Relaxed crystal structures

Cu2Al2SeS3 (C2), relaxed in HSE06:
{"group": "C2", "cell": {"a": 11.88, "b": 5.407, "c": 5.422, "beta": 116.75}, "sites": [["Cu", "4c", 0.1316, 0, 0.8679], ["Al", "4c", 0.1274, 0.5195, 0.3837], ["Se", "2a", 0, 0.2658, 0], ["S", "2b", 0, 0.7523, 0.5], ["S", "4c", 0.2502, 0.2648, 0.7363]]}

CuAlTeSe (I212121), relaxed in HSE06:
{"group": "I2_12_12_1", "cell": {"a": 5.886, "b": 5.853, "c": 11.496}, "sites": [["Cu", "4c", 0, 0.25, 0.136], ["Al", "4c", 0, 0.25, 0.6339], ["Se", "4a", 0.7394, 0, 0.25], ["Te", "4b", 0.25, 0.0055, 0]]}
